Relaxed structures from a DFT study of Al at the Σ19 (331)[1-10] symmetric tilt grain boundary in fcc Cu

They can include metastable forms and reference structures, such as a clean host or a free molecule. Learned potentials proposed many of the starting structures, and made any amorphous part.

A periodic cell (AlCu223), relaxed in r2SCAN with the first 40 atoms held:
224
Lattice="10.1135 0 0 5.0567 11.0209 0 0 0 23.4153" pbc="T T T"
Cu 6.321 10.588 0.041
Cu 8.849 10.588 0.041
Cu 11.377 10.588 0.041
Cu 13.906 10.588 0.041
Cu 3.793 7.366 0.924
Cu 6.321 7.366 0.924
Cu 8.849 7.366 0.924
Cu 11.377 7.366 0.924
Cu 2.528 1.456 1.102
Cu 5.057 1.456 1.102
Cu 7.585 1.456 1.102
Cu 10.113 1.456 1.102
Cu 3.793 3.481 1.735
Cu 6.321 3.481 1.735
Cu 8.849 3.481 1.735
Cu 11.377 3.481 1.735
Cu 5.057 9.271 1.764
Cu 7.585 9.271 1.764
Cu 10.113 9.271 1.764
Cu 12.641 9.271 1.764
Cu 2.528 3.761 21.651
Cu 5.057 3.761 21.651
Cu 7.585 3.761 21.651
Cu 10.113 3.761 21.651
Cu 6.321 8.992 21.681
Cu 8.849 8.992 21.681
Cu 11.377 8.992 21.681
Cu 13.906 8.992 21.681
Cu 5.057 6.966 22.313
Cu 7.585 6.966 22.313
Cu 10.113 6.966 22.313
Cu 12.641 6.966 22.313
Cu 1.264 1.856 22.492
Cu 3.793 1.856 22.492
Cu 6.321 1.856 22.492
Cu 8.849 1.856 22.492
Cu 3.793 5.078 23.374
Cu 6.321 5.078 23.374
Cu 8.849 5.078 23.374
Cu 11.377 5.078 23.374
Cu 5.056 5.63 2.312
Cu 7.584 5.63 2.312
Cu 10.113 5.629 2.307
Cu 12.641 5.629 2.311
Cu 1.262 0.129 2.716
Cu 3.79 0.13 2.715
Cu 6.319 0.129 2.715
Cu 8.847 0.129 2.716
Cu 3.789 7.697 3.34
Cu 6.317 7.698 3.34
Cu 8.846 7.698 3.339
Cu 11.374 7.697 3.339
Cu 2.526 2.157 3.481
Cu 5.055 2.158 3.482
Cu 7.583 2.156 3.482
Cu 10.111 2.156 3.48
Cu 3.791 4.247 4.117
Cu 6.319 4.247 4.117
Cu 8.847 4.245 4.114
Cu 11.376 4.246 4.114
Cu 5.053 9.692 4.283
Cu 7.582 9.691 4.282
Cu 10.11 9.692 4.28
Cu 12.638 9.691 4.282
Cu 5.054 6.259 4.924
Cu 7.583 6.258 4.921
Cu 10.111 6.256 4.915
Cu 12.639 6.258 4.921
Cu 1.261 0.692 5.141
Cu 3.79 0.692 5.139
Cu 6.318 0.692 5.139
Cu 8.847 0.692 5.141
Cu 2.526 2.754 5.849
Cu 7.581 2.754 5.849
Cu 10.111 2.753 5.847
Cu 5.054 2.754 5.851
Cu 3.79 8.262 5.856
Cu 6.318 8.262 5.856
Cu 8.847 8.26 5.853
Cu 11.374 8.26 5.853
Cu 3.79 4.815 6.565
Cu 6.317 4.815 6.565
Cu 8.845 4.812 6.559
Cu 11.376 4.811 6.559
Cu 5.053 10.269 6.784
Cu 7.579 10.269 6.779
Cu 10.11 10.267 6.776
Cu 12.641 10.27 6.779
Cu 5.054 6.833 7.431
Cu 7.578 6.831 7.426
Cu 10.111 6.825 7.424
Cu 12.644 6.831 7.426
Cu 1.259 1.264 7.581
Cu 3.789 1.257 7.58
Cu 6.317 1.257 7.581
Cu 8.847 1.264 7.581
Cu 2.529 3.343 8.22
Cu 5.053 3.345 8.222
Cu 7.577 3.343 8.22
Cu 10.11 3.348 8.218
Cu 6.317 8.83 8.367
Cu 8.842 8.835 8.359
Cu 11.382 8.835 8.359
Cu 13.906 8.83 8.368
Cu 3.794 5.371 8.999
Cu 6.314 5.371 8.999
Cu 8.836 5.364 8.99
Cu 11.384 5.364 8.989
Cu 5.053 10.906 9.388
Cu 7.573 10.906 9.378
Cu 10.11 10.907 9.382
Cu 12.647 10.906 9.38
Cu 5.052 7.259 9.949
Cu 1.257 2.024 9.968
Cu 3.786 2.012 9.964
Cu 6.316 2.012 9.965
Cu 8.846 2.023 9.969
Cu 7.574 7.258 9.961
Al 10.109 7.257 9.985
Cu 12.644 7.258 9.96
Cu 2.532 4.031 10.607
Cu 5.052 4.027 10.609
Cu 7.574 4.032 10.607
Cu 10.109 4.046 10.608
Cu 6.309 9.176 10.778
Cu 8.827 9.203 10.772
Cu 11.387 9.203 10.771
Cu 13.905 9.176 10.779
Cu 3.795 5.92 11.668
Cu 6.305 5.92 11.667
Cu 8.823 5.907 11.693
Cu 11.39 5.906 11.693
Cu 1.27 0.433 11.753
Cu 3.798 0.442 11.762
Cu 6.322 0.441 11.764
Cu 8.851 0.433 11.754
Cu 3.793 3.636 12.638
Cu 6.323 3.636 12.638
Cu 8.852 3.621 12.632
Cu 11.378 3.62 12.632
Cu 5.056 9.555 12.811
Cu 7.582 9.556 12.811
Cu 10.112 9.556 12.806
Cu 12.643 9.556 12.812
Cu 3.791 7.525 13.439
Cu 6.322 7.524 13.439
Cu 8.849 7.529 13.446
Cu 11.376 7.528 13.447
Cu 2.531 1.735 13.489
Cu 5.058 1.742 13.493
Cu 7.586 1.735 13.49
Cu 10.116 1.73 13.488
Cu 2.528 5.373 14.024
Cu 5.057 5.376 14.024
Cu 7.585 5.373 14.024
Cu 10.113 5.372 14.02
Cu 6.322 10.874 14.433
Cu 8.851 10.874 14.431
Cu 11.378 10.874 14.43
Cu 13.907 10.874 14.433
Cu 3.793 3.311 15.056
Cu 6.322 3.311 15.057
Cu 8.85 3.308 15.053
Cu 11.378 3.308 15.053
Cu 5.058 8.849 15.191
Cu 7.587 8.851 15.194
Cu 10.115 8.853 15.194
Cu 12.644 8.851 15.194
Cu 3.793 6.763 15.824
Cu 6.322 6.763 15.824
Cu 8.851 6.763 15.824
Cu 11.378 6.763 15.824
Cu 2.529 1.313 16
Cu 5.057 1.312 16
Cu 7.585 1.313 16
Cu 10.114 1.313 16
Cu 2.528 4.752 16.63
Cu 5.057 4.753 16.631
Cu 7.586 4.752 16.63
Cu 10.114 4.751 16.629
Cu 6.321 10.317 16.859
Cu 8.849 10.318 16.859
Cu 11.378 10.318 16.859
Cu 13.907 10.317 16.859
Cu 1.264 2.748 17.566
Cu 3.793 2.748 17.566
Cu 6.321 2.748 17.566
Cu 8.849 2.748 17.566
Cu 5.057 8.257 17.562
Cu 7.585 8.256 17.563
Cu 10.113 8.257 17.563
Cu 12.642 8.257 17.563
Cu 3.792 6.197 18.27
Cu 6.321 6.197 18.27
Cu 8.849 6.197 18.27
Cu 11.377 6.197 18.27
Cu 2.527 0.744 18.501
Cu 5.056 0.744 18.501
Cu 7.585 0.744 18.5
Cu 10.113 0.744 18.501
Cu 2.528 4.181 19.133
Cu 5.056 4.181 19.133
Cu 7.585 4.181 19.133
Cu 10.113 4.181 19.132
Cu 6.321 9.751 19.302
Cu 8.849 9.752 19.301
Cu 11.377 9.752 19.301
Cu 13.905 9.752 19.301
Cu 5.055 7.663 19.932
Cu 7.584 7.663 19.932
Cu 10.112 7.664 19.933
Cu 12.64 7.664 19.932
Cu 1.263 2.188 20.078
Cu 3.792 2.188 20.078
Cu 6.321 2.188 20.077
Cu 8.849 2.188 20.078
Cu 3.792 5.639 20.7
Cu 6.32 5.639 20.699
Cu 8.848 5.639 20.699
Cu 11.377 5.639 20.699
Cu 2.528 0.119 21.104
Cu 5.057 0.119 21.103
Cu 7.585 0.119 21.103
Cu 10.113 0.119 21.103

A periodic cell (AlCu223), relaxed in r2SCAN with the first 40 atoms held:
224
Lattice="10.1135 0 0 5.0567 11.0209 0 0 0 23.4153" pbc="T T T"
Cu 6.321 10.588 0.041
Cu 8.849 10.588 0.041
Cu 11.377 10.588 0.041
Cu 13.906 10.588 0.041
Cu 3.793 7.366 0.924
Cu 6.321 7.366 0.924
Cu 8.849 7.366 0.924
Cu 11.377 7.366 0.924
Cu 2.528 1.456 1.102
Cu 5.057 1.456 1.102
Cu 7.585 1.456 1.102
Cu 10.113 1.456 1.102
Cu 3.793 3.481 1.735
Cu 6.321 3.481 1.735
Cu 8.849 3.481 1.735
Cu 11.377 3.481 1.735
Cu 5.057 9.271 1.764
Cu 7.585 9.271 1.764
Cu 10.113 9.271 1.764
Cu 12.641 9.271 1.764
Cu 2.528 3.761 21.651
Cu 5.057 3.761 21.651
Cu 7.585 3.761 21.651
Cu 10.113 3.761 21.651
Cu 6.321 8.992 21.681
Cu 8.849 8.992 21.681
Cu 11.377 8.992 21.681
Cu 13.906 8.992 21.681
Cu 5.057 6.966 22.313
Cu 7.585 6.966 22.313
Cu 10.113 6.966 22.313
Cu 12.641 6.966 22.313
Cu 1.264 1.856 22.492
Cu 3.793 1.856 22.492
Cu 6.321 1.856 22.492
Cu 8.849 1.856 22.492
Cu 3.793 5.078 23.374
Cu 6.321 5.078 23.374
Cu 8.849 5.078 23.374
Cu 11.377 5.078 23.374
Cu 5.056 5.629 2.313
Cu 7.583 5.63 2.313
Cu 10.112 5.628 2.31
Cu 12.641 5.628 2.309
Cu 1.262 0.129 2.716
Cu 3.79 0.129 2.715
Cu 6.319 0.129 2.714
Cu 8.848 0.129 2.716
Cu 3.79 7.697 3.339
Cu 6.317 7.699 3.341
Cu 8.845 7.697 3.339
Cu 11.374 7.697 3.338
Cu 2.526 2.154 3.482
Cu 5.055 2.154 3.483
Cu 7.583 2.154 3.483
Cu 10.112 2.154 3.482
Cu 3.791 4.241 4.115
Cu 6.319 4.24 4.118
Cu 8.846 4.241 4.115
Cu 11.376 4.24 4.113
Cu 5.054 9.693 4.284
Cu 7.582 9.693 4.284
Cu 10.109 9.691 4.279
Cu 12.639 9.691 4.279
Cu 5.055 6.254 4.92
Cu 7.582 6.254 4.92
Cu 10.11 6.251 4.913
Cu 12.64 6.251 4.913
Cu 1.262 0.69 5.145
Cu 3.787 0.69 5.142
Cu 6.318 0.686 5.142
Cu 8.849 0.691 5.143
Cu 8.841 8.258 5.85
Cu 11.375 8.256 5.846
Cu 2.525 2.748 5.853
Cu 5.054 2.741 5.856
Cu 7.581 2.741 5.856
Cu 10.11 2.748 5.853
Cu 3.795 8.258 5.85
Cu 6.318 8.26 5.856
Cu 3.793 4.802 6.558
Cu 6.317 4.803 6.561
Cu 8.842 4.802 6.558
Cu 11.374 4.806 6.555
Cu 5.058 10.268 6.788
Cu 7.577 10.268 6.787
Cu 10.101 10.269 6.779
Cu 12.648 10.27 6.78
Cu 5.059 6.822 7.423
Cu 7.578 6.821 7.423
Cu 10.102 6.815 7.414
Cu 12.647 6.815 7.415
Cu 6.317 1.25 7.597
Cu 1.261 1.26 7.593
Cu 3.785 1.255 7.594
Cu 8.85 1.255 7.595
Cu 2.525 3.345 8.223
Cu 5.054 3.336 8.226
Cu 7.581 3.336 8.226
Cu 10.11 3.345 8.224
Cu 6.319 8.821 8.369
Cu 8.831 8.82 8.368
Al 11.376 8.828 8.383
Cu 13.92 8.821 8.368
Cu 3.796 5.362 8.987
Cu 6.318 5.359 8.989
Cu 8.84 5.363 8.987
Cu 11.374 5.366 8.985
Cu 5.057 10.893 9.4
Cu 7.578 10.892 9.399
Cu 10.103 10.897 9.418
Cu 12.645 10.897 9.418
Cu 5.057 7.241 9.942
Cu 7.577 7.241 9.942
Cu 1.259 2.023 9.976
Cu 3.782 2.023 9.978
Cu 6.315 2.018 9.984
Cu 8.848 2.022 9.979
Cu 10.1 7.231 9.953
Cu 12.646 7.231 9.954
Cu 5.053 4.043 10.61
Cu 7.581 4.043 10.61
Cu 2.523 4.052 10.607
Cu 10.109 4.052 10.607
Cu 6.314 9.149 10.786
Cu 8.841 9.145 10.792
Cu 11.371 9.13 10.823
Cu 13.901 9.145 10.792
Cu 1.268 0.422 11.749
Cu 3.792 5.929 11.677
Cu 6.314 5.93 11.67
Cu 8.836 5.929 11.677
Cu 11.37 5.933 11.679
Cu 3.795 0.421 11.75
Cu 6.324 0.418 11.758
Cu 8.854 0.421 11.752
Cu 3.792 3.643 12.634
Cu 6.322 3.644 12.636
Cu 8.852 3.644 12.634
Cu 11.379 3.644 12.633
Cu 5.058 9.556 12.814
Cu 7.581 9.557 12.814
Cu 10.105 9.563 12.824
Cu 12.648 9.562 12.824
Cu 3.792 7.531 13.446
Cu 6.321 7.529 13.445
Cu 8.849 7.532 13.445
Cu 11.377 7.539 13.441
Cu 2.529 1.74 13.474
Cu 5.057 1.74 13.475
Cu 7.588 1.74 13.475
Cu 10.116 1.741 13.474
Cu 2.528 5.383 14.023
Cu 5.056 5.381 14.025
Cu 7.585 5.38 14.025
Cu 10.114 5.383 14.023
Cu 6.322 10.884 14.429
Cu 8.847 10.885 14.433
Cu 11.379 10.885 14.433
Cu 13.91 10.885 14.432
Cu 3.793 3.312 15.05
Cu 8.85 3.312 15.049
Cu 11.379 3.312 15.049
Cu 6.322 3.311 15.051
Cu 5.059 8.857 15.195
Cu 7.587 8.857 15.194
Cu 10.115 8.859 15.199
Cu 12.644 8.859 15.199
Cu 3.793 6.768 15.825
Cu 6.321 6.768 15.826
Cu 8.85 6.768 15.825
Cu 11.378 6.769 15.822
Cu 2.528 1.321 15.996
Cu 5.057 1.319 15.997
Cu 7.586 1.319 15.996
Cu 10.115 1.321 15.996
Cu 2.529 4.755 16.627
Cu 5.057 4.755 16.627
Cu 7.586 4.754 16.628
Cu 10.114 4.755 16.627
Cu 6.321 10.324 16.857
Cu 8.849 10.324 16.86
Cu 11.378 10.324 16.86
Cu 13.906 10.324 16.859
Cu 1.264 2.752 17.564
Cu 3.793 2.752 17.564
Cu 6.321 2.751 17.564
Cu 8.85 2.752 17.564
Cu 5.056 8.261 17.563
Cu 7.585 8.261 17.563
Cu 10.113 8.261 17.565
Cu 12.642 8.261 17.565
Cu 3.792 6.199 18.269
Cu 6.32 6.199 18.27
Cu 8.849 6.199 18.269
Cu 11.377 6.199 18.268
Cu 2.528 0.748 18.5
Cu 5.056 0.748 18.501
Cu 7.585 0.748 18.5
Cu 10.113 0.748 18.499
Cu 2.528 4.184 19.132
Cu 5.057 4.183 19.132
Cu 7.585 4.183 19.132
Cu 10.113 4.183 19.132
Cu 6.32 9.755 19.301
Cu 8.849 9.755 19.302
Cu 11.377 9.755 19.302
Cu 13.905 9.755 19.301
Cu 5.055 7.665 19.932
Cu 7.583 7.665 19.932
Cu 10.112 7.665 19.932
Cu 12.64 7.665 19.932
Cu 1.264 2.19 20.077
Cu 3.792 2.19 20.078
Cu 6.321 2.19 20.078
Cu 8.849 2.19 20.077
Cu 3.792 5.64 20.699
Cu 6.32 5.64 20.699
Cu 8.848 5.64 20.699
Cu 11.377 5.64 20.698
Cu 2.528 0.12 21.104
Cu 5.057 0.12 21.104
Cu 7.585 0.12 21.103
Cu 10.113 0.12 21.103

A periodic cell (AlCu223), relaxed in r2SCAN with the first 40 atoms held:
224
Lattice="10.1135 0 0 5.0567 11.0209 0 0 0 23.4153" pbc="T T T"
Cu 6.321 10.588 0.041
Cu 8.849 10.588 0.041
Cu 11.377 10.588 0.041
Cu 13.906 10.588 0.041
Cu 3.793 7.366 0.924
Cu 6.321 7.366 0.924
Cu 8.849 7.366 0.924
Cu 11.377 7.366 0.924
Cu 2.528 1.456 1.102
Cu 5.057 1.456 1.102
Cu 7.585 1.456 1.102
Cu 10.113 1.456 1.102
Cu 3.793 3.481 1.735
Cu 6.321 3.481 1.735
Cu 8.849 3.481 1.735
Cu 11.377 3.481 1.735
Cu 5.057 9.271 1.764
Cu 7.585 9.271 1.764
Cu 10.113 9.271 1.764
Cu 12.641 9.271 1.764
Cu 2.528 3.761 21.651
Cu 5.057 3.761 21.651
Cu 7.585 3.761 21.651
Cu 10.113 3.761 21.651
Cu 6.321 8.992 21.681
Cu 8.849 8.992 21.681
Cu 11.377 8.992 21.681
Cu 13.906 8.992 21.681
Cu 5.057 6.966 22.313
Cu 7.585 6.966 22.313
Cu 10.113 6.966 22.313
Cu 12.641 6.966 22.313
Cu 1.264 1.856 22.492
Cu 3.793 1.856 22.492
Cu 6.321 1.856 22.492
Cu 8.849 1.856 22.492
Cu 3.793 5.078 23.374
Cu 6.321 5.078 23.374
Cu 8.849 5.078 23.374
Cu 11.377 5.078 23.374
Cu 5.056 5.628 2.313
Cu 7.584 5.628 2.313
Cu 10.112 5.628 2.309
Cu 12.641 5.628 2.309
Cu 1.262 0.129 2.714
Cu 3.791 0.129 2.715
Cu 6.319 0.13 2.717
Cu 8.847 0.129 2.715
Cu 3.79 7.695 3.338
Cu 6.318 7.695 3.34
Cu 8.845 7.695 3.338
Cu 11.375 7.697 3.336
Cu 2.526 2.154 3.481
Cu 5.055 2.156 3.484
Cu 7.583 2.156 3.484
Cu 10.112 2.154 3.481
Cu 3.79 4.243 4.118
Cu 6.319 4.244 4.12
Cu 8.848 4.243 4.118
Cu 11.376 4.243 4.111
Cu 5.054 9.69 4.279
Cu 7.582 9.69 4.279
Cu 10.11 9.689 4.28
Cu 12.639 9.69 4.281
Cu 5.055 6.255 4.923
Cu 7.583 6.255 4.923
Cu 10.111 6.255 4.915
Cu 12.64 6.255 4.915
Cu 1.262 0.685 5.138
Cu 3.791 0.687 5.141
Cu 6.319 0.688 5.144
Cu 8.846 0.688 5.141
Cu 2.526 2.747 5.849
Cu 10.111 2.747 5.849
Cu 3.793 8.259 5.849
Cu 8.843 8.259 5.849
Cu 11.375 8.255 5.848
Cu 5.055 2.749 5.856
Cu 7.582 2.75 5.855
Cu 6.318 8.259 5.852
Cu 3.793 4.81 6.564
Cu 6.318 4.811 6.57
Cu 8.843 4.81 6.564
Cu 11.375 4.808 6.554
Cu 5.054 10.262 6.779
Cu 7.582 10.262 6.779
Cu 10.111 10.257 6.781
Cu 12.638 10.257 6.781
Cu 5.058 6.83 7.43
Cu 7.579 6.83 7.429
Cu 10.104 6.833 7.42
Cu 12.647 6.833 7.42
Cu 3.793 1.248 7.583
Cu 6.318 1.249 7.587
Cu 8.843 1.248 7.582
Cu 1.261 1.25 7.579
Cu 2.532 3.332 8.221
Cu 5.057 3.339 8.227
Cu 7.578 3.339 8.227
Cu 10.102 3.331 8.221
Cu 6.32 8.829 8.366
Cu 8.843 8.826 8.365
Cu 11.376 8.824 8.367
Cu 13.909 8.827 8.366
Cu 3.8 5.367 9.005
Cu 6.318 5.367 9.002
Cu 8.837 5.367 9.005
Al 11.375 5.37 9.013
Cu 5.054 10.891 9.386
Cu 7.582 10.891 9.385
Cu 10.111 10.883 9.388
Cu 12.638 10.884 9.389
Cu 5.056 7.26 9.946
Cu 7.578 7.259 9.946
Cu 1.26 2 9.965
Cu 3.796 1.999 9.962
Cu 6.316 2.001 9.968
Cu 8.836 2 9.963
Cu 10.1 7.271 9.957
Cu 12.649 7.271 9.956
Cu 2.534 4.005 10.625
Cu 5.056 4.021 10.614
Cu 7.578 4.021 10.614
Cu 10.1 4.006 10.624
Cu 6.315 9.166 10.782
Cu 8.835 9.175 10.783
Cu 11.371 9.169 10.787
Cu 13.907 9.174 10.784
Cu 3.791 5.925 11.667
Cu 6.314 5.927 11.661
Cu 8.838 5.925 11.667
Cu 11.371 5.923 11.672
Cu 1.268 0.425 11.759
Cu 3.796 0.43 11.759
Cu 6.325 0.427 11.76
Cu 8.854 0.429 11.76
Cu 6.324 3.653 12.647
Cu 3.801 3.656 12.655
Cu 8.846 3.655 12.655
Cu 11.38 3.652 12.656
Cu 5.058 9.552 12.813
Cu 7.584 9.552 12.813
Cu 10.11 9.553 12.811
Cu 12.643 9.553 12.811
Cu 3.793 7.527 13.442
Cu 6.322 7.526 13.441
Cu 8.85 7.527 13.442
Cu 11.378 7.53 13.443
Cu 2.532 1.746 13.479
Cu 5.059 1.746 13.48
Cu 7.587 1.745 13.481
Cu 10.115 1.746 13.479
Cu 2.529 5.386 14.031
Cu 5.059 5.386 14.033
Cu 7.584 5.386 14.033
Cu 10.114 5.386 14.031
Cu 6.323 10.884 14.426
Cu 8.85 10.883 14.426
Cu 11.379 10.882 14.424
Cu 13.908 10.882 14.426
Cu 3.793 3.313 15.061
Cu 6.322 3.313 15.057
Cu 8.851 3.313 15.061
Cu 11.379 3.312 15.062
Cu 5.06 8.857 15.193
Cu 7.587 8.857 15.193
Cu 10.115 8.858 15.193
Cu 12.645 8.858 15.193
Cu 3.794 6.771 15.828
Cu 6.322 6.771 15.829
Cu 8.85 6.771 15.828
Cu 11.379 6.771 15.827
Cu 2.529 1.317 15.996
Cu 5.058 1.317 15.995
Cu 7.586 1.317 15.995
Cu 10.114 1.317 15.996
Cu 2.53 4.758 16.633
Cu 5.058 4.757 16.633
Cu 7.586 4.757 16.633
Cu 10.115 4.758 16.633
Cu 6.322 10.323 16.857
Cu 8.85 10.322 16.857
Cu 11.379 10.323 16.856
Cu 13.907 10.322 16.857
Cu 1.264 2.75 17.567
Cu 3.793 2.75 17.566
Cu 6.321 2.75 17.565
Cu 8.85 2.75 17.566
Cu 5.058 8.263 17.564
Cu 7.586 8.262 17.564
Cu 10.114 8.262 17.563
Cu 12.643 8.262 17.563
Cu 3.793 6.201 18.272
Cu 6.321 6.201 18.272
Cu 8.849 6.201 18.272
Cu 11.378 6.201 18.272
Cu 2.528 0.746 18.5
Cu 5.057 0.746 18.499
Cu 7.585 0.746 18.499
Cu 10.113 0.746 18.5
Cu 2.529 4.184 19.133
Cu 5.057 4.183 19.134
Cu 7.585 4.183 19.134
Cu 10.113 4.183 19.133
Cu 6.321 9.755 19.301
Cu 8.849 9.754 19.301
Cu 11.377 9.754 19.3
Cu 13.906 9.754 19.301
Cu 5.055 7.666 19.933
Cu 7.584 7.665 19.933
Cu 10.112 7.666 19.933
Cu 12.641 7.666 19.933
Cu 1.264 2.189 20.078
Cu 3.792 2.189 20.077
Cu 6.32 2.188 20.077
Cu 8.849 2.188 20.078
Cu 3.792 5.64 20.7
Cu 6.32 5.64 20.7
Cu 8.849 5.64 20.7
Cu 11.377 5.64 20.7
Cu 2.528 0.12 21.104
Cu 5.057 0.119 21.103
Cu 7.585 0.119 21.103
Cu 10.113 0.12 21.104

A periodic cell (Cu224), relaxed in r2SCAN with the first 40 atoms held:
224
Lattice="10.1135 0 0 5.0567 11.0209 0 0 0 23.4153" pbc="T T T"
Cu 6.321 10.588 0.041
Cu 8.849 10.588 0.041
Cu 11.377 10.588 0.041
Cu 13.906 10.588 0.041
Cu 3.793 7.366 0.924
Cu 6.321 7.366 0.924
Cu 8.849 7.366 0.924
Cu 11.377 7.366 0.924
Cu 2.528 1.456 1.102
Cu 5.057 1.456 1.102
Cu 7.585 1.456 1.102
Cu 10.113 1.456 1.102
Cu 3.793 3.481 1.735
Cu 6.321 3.481 1.735
Cu 8.849 3.481 1.735
Cu 11.377 3.481 1.735
Cu 5.057 9.271 1.764
Cu 7.585 9.271 1.764
Cu 10.113 9.271 1.764
Cu 12.641 9.271 1.764
Cu 2.528 3.761 21.651
Cu 5.057 3.761 21.651
Cu 7.585 3.761 21.651
Cu 10.113 3.761 21.651
Cu 6.321 8.992 21.681
Cu 8.849 8.992 21.681
Cu 11.377 8.992 21.681
Cu 13.906 8.992 21.681
Cu 5.057 6.966 22.313
Cu 7.585 6.966 22.313
Cu 10.113 6.966 22.313
Cu 12.641 6.966 22.313
Cu 1.264 1.856 22.492
Cu 3.793 1.856 22.492
Cu 6.321 1.856 22.492
Cu 8.849 1.856 22.492
Cu 3.793 5.078 23.374
Cu 6.321 5.078 23.374
Cu 8.849 5.078 23.374
Cu 11.377 5.078 23.374
Cu 5.056 5.629 2.312
Cu 7.584 5.629 2.312
Cu 10.112 5.629 2.312
Cu 12.641 5.629 2.312
Cu 1.262 0.129 2.717
Cu 3.791 0.129 2.717
Cu 6.319 0.129 2.717
Cu 8.848 0.129 2.717
Cu 3.79 7.697 3.339
Cu 6.319 7.697 3.34
Cu 8.847 7.697 3.339
Cu 11.375 7.697 3.34
Cu 2.527 2.155 3.484
Cu 5.055 2.155 3.484
Cu 7.583 2.155 3.484
Cu 10.112 2.155 3.484
Cu 3.791 4.244 4.117
Cu 6.32 4.243 4.117
Cu 8.848 4.244 4.117
Cu 11.376 4.244 4.117
Cu 5.055 9.691 4.283
Cu 7.583 9.691 4.283
Cu 10.111 9.691 4.283
Cu 12.64 9.691 4.283
Cu 5.055 6.256 4.92
Cu 7.584 6.256 4.92
Cu 10.112 6.256 4.92
Cu 12.64 6.256 4.92
Cu 1.263 0.688 5.146
Cu 3.791 0.688 5.146
Cu 6.32 0.688 5.146
Cu 8.848 0.688 5.146
Cu 2.526 2.749 5.854
Cu 5.055 2.75 5.854
Cu 7.583 2.749 5.854
Cu 10.112 2.749 5.854
Cu 3.791 8.259 5.854
Cu 6.319 8.259 5.854
Cu 8.848 8.259 5.854
Cu 11.376 8.259 5.854
Cu 3.79 4.81 6.562
Cu 6.319 4.81 6.562
Cu 8.847 4.81 6.562
Cu 11.375 4.81 6.562
Cu 5.055 10.263 6.787
Cu 7.583 10.263 6.787
Cu 10.111 10.264 6.787
Cu 12.64 10.263 6.787
Cu 5.055 6.827 7.424
Cu 7.584 6.827 7.424
Cu 10.112 6.827 7.424
Cu 12.64 6.827 7.424
Cu 1.262 1.255 7.591
Cu 3.79 1.255 7.59
Cu 6.319 1.255 7.59
Cu 8.847 1.255 7.591
Cu 2.526 3.344 8.224
Cu 5.055 3.344 8.224
Cu 7.583 3.344 8.224
Cu 10.111 3.343 8.225
Cu 6.32 8.823 8.367
Cu 8.849 8.822 8.366
Cu 11.377 8.822 8.367
Cu 13.905 8.823 8.367
Cu 3.791 5.369 8.992
Cu 6.319 5.369 8.992
Cu 8.847 5.369 8.992
Cu 11.376 5.369 8.993
Cu 5.054 10.889 9.395
Cu 7.582 10.889 9.395
Cu 10.111 10.89 9.394
Cu 12.639 10.889 9.395
Cu 5.053 7.251 9.94
Cu 7.582 7.251 9.941
Cu 10.11 7.251 9.941
Cu 12.638 7.251 9.941
Cu 1.26 2.014 9.972
Cu 3.788 2.014 9.972
Cu 6.316 2.014 9.972
Cu 8.845 2.014 9.972
Cu 2.525 4.039 10.607
Cu 5.053 4.039 10.607
Cu 7.581 4.039 10.607
Cu 10.11 4.039 10.607
Cu 6.314 9.154 10.783
Cu 8.843 9.154 10.783
Cu 11.371 9.154 10.783
Cu 13.899 9.154 10.783
Cu 3.787 5.934 11.663
Cu 6.315 5.933 11.663
Cu 8.843 5.933 11.663
Cu 11.372 5.933 11.664
Cu 1.266 0.419 11.751
Cu 3.795 0.42 11.751
Cu 6.323 0.42 11.751
Cu 8.852 0.419 11.751
Cu 3.794 3.652 12.636
Cu 6.322 3.652 12.636
Cu 8.851 3.652 12.636
Cu 11.379 3.652 12.636
Cu 5.055 9.551 12.81
Cu 7.584 9.551 12.809
Cu 10.112 9.551 12.809
Cu 12.64 9.55 12.809
Cu 3.792 7.527 13.444
Cu 6.32 7.527 13.444
Cu 8.849 7.527 13.444
Cu 11.377 7.527 13.444
Cu 2.53 1.744 13.47
Cu 5.058 1.744 13.47
Cu 7.586 1.744 13.47
Cu 10.115 1.744 13.47
Cu 2.528 5.383 14.025
Cu 5.056 5.383 14.025
Cu 7.585 5.383 14.025
Cu 10.113 5.383 14.025
Cu 6.321 10.883 14.422
Cu 8.85 10.883 14.422
Cu 11.378 10.883 14.421
Cu 13.906 10.883 14.422
Cu 3.793 3.312 15.049
Cu 6.321 3.312 15.049
Cu 8.85 3.312 15.049
Cu 11.378 3.312 15.049
Cu 5.058 8.858 15.192
Cu 7.587 8.858 15.192
Cu 10.115 8.858 15.192
Cu 12.643 8.858 15.192
Cu 3.793 6.769 15.826
Cu 6.322 6.769 15.825
Cu 8.85 6.769 15.825
Cu 11.378 6.769 15.826
Cu 2.528 1.318 15.991
Cu 5.057 1.318 15.991
Cu 7.585 1.318 15.991
Cu 10.113 1.318 15.991
Cu 2.529 4.755 16.627
Cu 5.057 4.755 16.627
Cu 7.586 4.755 16.627
Cu 10.114 4.755 16.627
Cu 6.321 10.324 16.854
Cu 8.849 10.324 16.854
Cu 11.378 10.324 16.854
Cu 13.906 10.324 16.854
Cu 1.264 2.75 17.561
Cu 3.792 2.75 17.561
Cu 6.321 2.75 17.561
Cu 8.849 2.75 17.561
Cu 5.057 8.262 17.562
Cu 7.585 8.262 17.562
Cu 10.113 8.262 17.562
Cu 12.642 8.262 17.562
Cu 3.792 6.2 18.269
Cu 6.321 6.2 18.269
Cu 8.849 6.2 18.268
Cu 11.377 6.2 18.269
Cu 2.528 0.747 18.497
Cu 5.056 0.747 18.497
Cu 7.584 0.747 18.497
Cu 10.113 0.747 18.497
Cu 2.528 4.182 19.131
Cu 5.056 4.182 19.131
Cu 7.585 4.182 19.131
Cu 10.113 4.182 19.131
Cu 6.32 9.755 19.3
Cu 8.848 9.755 19.3
Cu 11.377 9.755 19.299
Cu 13.905 9.755 19.3
Cu 5.055 7.665 19.931
Cu 7.583 7.665 19.931
Cu 10.112 7.666 19.931
Cu 12.64 7.665 19.931
Cu 1.264 2.189 20.076
Cu 3.792 2.189 20.076
Cu 6.32 2.189 20.076
Cu 8.849 2.189 20.076
Cu 3.792 5.64 20.698
Cu 6.32 5.64 20.698
Cu 8.848 5.64 20.698
Cu 11.377 5.64 20.698
Cu 2.528 0.12 21.102
Cu 5.057 0.12 21.102
Cu 7.585 0.12 21.102
Cu 10.113 0.12 21.102
